Relaxed structures: R-3m KSmS2(10-14) on P4mm BaTiO3(110)

2 cells of KSmS2(10-14) on 3 of BaTiO3(110), with [1-210] along [001]; the film is strained by −1.9% and −3.0% in the plane and +1.2% along its normal. The learned potential PET-MAD placed the film on the substrate, for up to three pairs of terminations. DFT then relaxed up to 6 Å on each side of the interface, with the rest of the substrate held and the rest of the film rigid, and the same atoms of each slab alone.

The interface (21 Ba, 14 K, 63 O, 28 S, 14 Sm and 21 Ti atoms), relaxed in r2SCAN+rVV10:
161
Lattice="4.0379 0 0 0 16.8694 0 0 0 53.76" pbc="T T F"
O 1.973 1.396 7.034
O 1.973 7.019 7.034
O 1.973 12.642 7.034
Ba 4.036 5.618 8.055
Ba 4.036 11.241 8.055
Ba 4.036 16.864 8.055
O 3.964 2.929 8.217
O 3.964 8.552 8.217
O 3.964 14.175 8.217
Ti 2.059 2.592 8.298
Ti 2.059 8.215 8.298
Ti 2.059 13.838 8.298
O 1.956 4.353 9.541
O 1.956 9.976 9.541
O 1.956 15.599 9.541
O 1.985 1.456 9.705
O 1.985 7.079 9.705
O 1.985 12.703 9.705
Ti 2.103 5.542 11.011
O 3.947 5.612 11.009
Ti 2.103 11.165 11.011
O 3.947 11.236 11.009
Ti 2.103 16.788 11.011
O 3.947 16.859 11.009
Ba 0.016 2.79 11.054
Ba 0.016 8.413 11.054
Ba 0.016 14.036 11.054
O 1.974 1.406 12.437
O 1.974 4.217 12.437
O 1.974 7.029 12.437
O 1.974 9.841 12.437
O 1.974 12.652 12.437
O 1.974 15.464 12.437
Ba 0.013 0 13.842
Ti 2.087 2.812 13.842
O 3.953 2.812 13.842
Ba 0.013 5.623 13.842
Ti 2.087 8.435 13.842
O 3.953 8.435 13.842
Ba 0.013 11.246 13.842
Ti 2.087 14.058 13.842
O 3.953 14.058 13.842
O 1.974 1.406 15.248
O 1.974 4.217 15.248
O 1.974 7.029 15.248
O 1.974 9.841 15.248
O 1.974 12.652 15.248
O 1.974 15.464 15.248
Ti 2.087 0 16.654
O 3.953 0 16.654
Ba 0.013 2.812 16.654
Ti 2.087 5.623 16.654
O 3.953 5.623 16.654
Ba 0.013 8.435 16.654
Ti 2.087 11.246 16.654
O 3.953 11.246 16.654
Ba 0.013 14.058 16.654
O 1.974 1.406 18.06
O 1.974 4.217 18.06
O 1.974 7.029 18.06
O 1.974 9.841 18.06
O 1.974 12.652 18.06
O 1.974 15.464 18.06
Ba 0.013 0 19.465
Ti 2.087 2.812 19.465
O 3.953 2.812 19.465
Ba 0.013 5.623 19.465
Ti 2.087 8.435 19.465
O 3.953 8.435 19.465
Ba 0.013 11.246 19.465
Ti 2.087 14.058 19.465
O 3.953 14.058 19.465
O 1.973 4.223 20.848
O 1.972 7.044 20.84
O 1.968 12.684 20.846
O 1.969 1.43 20.915
O 1.976 9.842 20.889
O 1.968 15.479 20.929
Ba 0.017 2.817 22.24
Ti 2.135 5.636 22.228
O 3.94 5.632 22.214
O 3.927 0.012 22.338
Ba 0.02 8.436 22.262
Ti 2.105 11.188 22.282
O 3.944 11.267 22.266
Ba 0.008 14.066 22.26
Ti 2.078 16.858 22.348
O 1.96 4.276 23.626
O 1.977 7.034 23.578
O 1.983 12.708 23.628
O 1.959 9.992 23.735
O 1.936 1.338 23.824
O 1.936 15.568 23.84
O 3.936 2.802 24.923
Ti 2.096 3.009 24.915
Ti 2.072 8.252 24.934
O 3.963 8.517 24.933
Ti 2.08 13.87 25
Ba 4.009 0.064 25.145
O 3.931 14.165 25.078
Ba 4.03 11.207 25.261
Ba 4.029 5.643 25.739
O 1.97 7.237 26.332
O 1.945 3.953 26.441
O 1.951 12.676 26.358
S 3.966 1.528 28.163
S 3.971 10.273 28.261
Sm 1.949 3.429 28.647
Sm 1.954 12.147 28.638
K 1.952 7.864 28.79
S 3.97 5.369 28.921
S 3.971 14.038 28.952
K 1.95 16.258 28.974
S 1.951 3.456 31.522
S 1.951 11.948 31.505
K 3.97 9.622 31.638
K 3.97 1.167 31.733
Sm 3.97 5.374 31.722
Sm 3.97 13.835 31.748
S 1.951 7.28 31.902
S 1.951 15.743 31.952
S 3.97 5.467 34.579
S 3.97 13.902 34.579
K 1.951 3.058 34.738
Sm 1.95 7.275 34.738
K 1.951 11.493 34.738
Sm 1.95 15.71 34.738
S 3.969 0.651 34.9
S 3.969 9.086 34.9
S 1.951 7.354 37.601
S 1.951 15.789 37.601
Sm 3.969 0.728 37.76
K 3.97 4.945 37.76
Sm 3.969 9.162 37.76
K 3.97 13.38 37.76
S 1.95 2.538 37.922
S 1.95 10.973 37.922
S 3.97 0.806 40.623
S 3.97 9.241 40.623
Sm 1.95 2.615 40.782
K 1.951 6.832 40.782
Sm 1.95 11.049 40.782
K 1.951 15.267 40.782
S 3.969 4.425 40.944
S 3.969 12.86 40.944
S 1.952 2.604 43.552
S 1.952 11.039 43.552
K 3.972 0.273 43.747
Sm 3.97 4.424 43.733
K 3.972 8.707 43.747
Sm 3.97 12.859 43.733
S 1.95 6.319 43.823
S 1.95 14.754 43.823
S 3.972 4.519 46.483
Sm 1.95 6.419 46.468
S 3.972 12.953 46.483
Sm 1.95 14.854 46.468
K 1.955 2.112 46.866
S 3.971 8.133 46.87
K 1.955 10.547 46.866
S 3.971 16.567 46.87

The strained slab of R-3m KSmS2(10-14) alone (14 K, 28 S and 14 Sm atoms), relaxed in r2SCAN+rVV10:
56
Lattice="4.0379 0 0 0 16.8694 0 0 0 32" pbc="T T F"
S 3.971 1.556 6.788
K 1.952 7.628 6.792
S 3.971 9.99 6.788
K 1.952 16.063 6.793
Sm 1.952 3.329 7.176
S 3.971 5.273 7.161
Sm 1.952 11.764 7.176
S 3.971 13.707 7.161
S 1.952 3.42 9.874
S 1.952 11.855 9.874
K 3.971 1.081 9.972
Sm 3.971 5.367 9.966
K 3.971 9.515 9.972
Sm 3.971 13.802 9.966
S 1.952 7.231 10.138
S 1.952 15.665 10.138
S 3.971 5.382 12.82
S 3.971 13.816 12.82
K 1.952 2.973 12.979
Sm 1.951 7.19 12.979
K 1.952 11.408 12.979
Sm 1.951 15.625 12.979
S 3.97 0.566 13.142
S 3.97 9.001 13.142
S 1.952 7.269 15.842
S 1.952 15.704 15.842
Sm 3.97 0.642 16.001
K 3.97 4.86 16.001
Sm 3.97 9.077 16.001
K 3.97 13.295 16.001
S 1.951 2.453 16.163
S 1.951 10.888 16.163
S 3.971 0.721 18.864
S 3.971 9.156 18.864
Sm 1.951 2.53 19.023
K 1.952 6.747 19.023
Sm 1.951 10.964 19.023
K 1.952 15.182 19.023
S 3.97 4.34 19.185
S 3.97 12.775 19.185
S 1.952 2.519 21.794
S 1.952 10.953 21.794
K 3.972 0.187 21.988
Sm 3.97 4.339 21.975
K 3.972 8.622 21.988
Sm 3.97 12.774 21.975
S 1.95 6.234 22.064
S 1.95 14.669 22.064
S 3.972 4.434 24.724
Sm 1.951 6.334 24.71
S 3.972 12.868 24.724
Sm 1.951 14.768 24.71
K 1.956 2.027 25.107
S 3.972 8.047 25.111
K 1.956 10.462 25.107
S 3.972 16.482 25.111
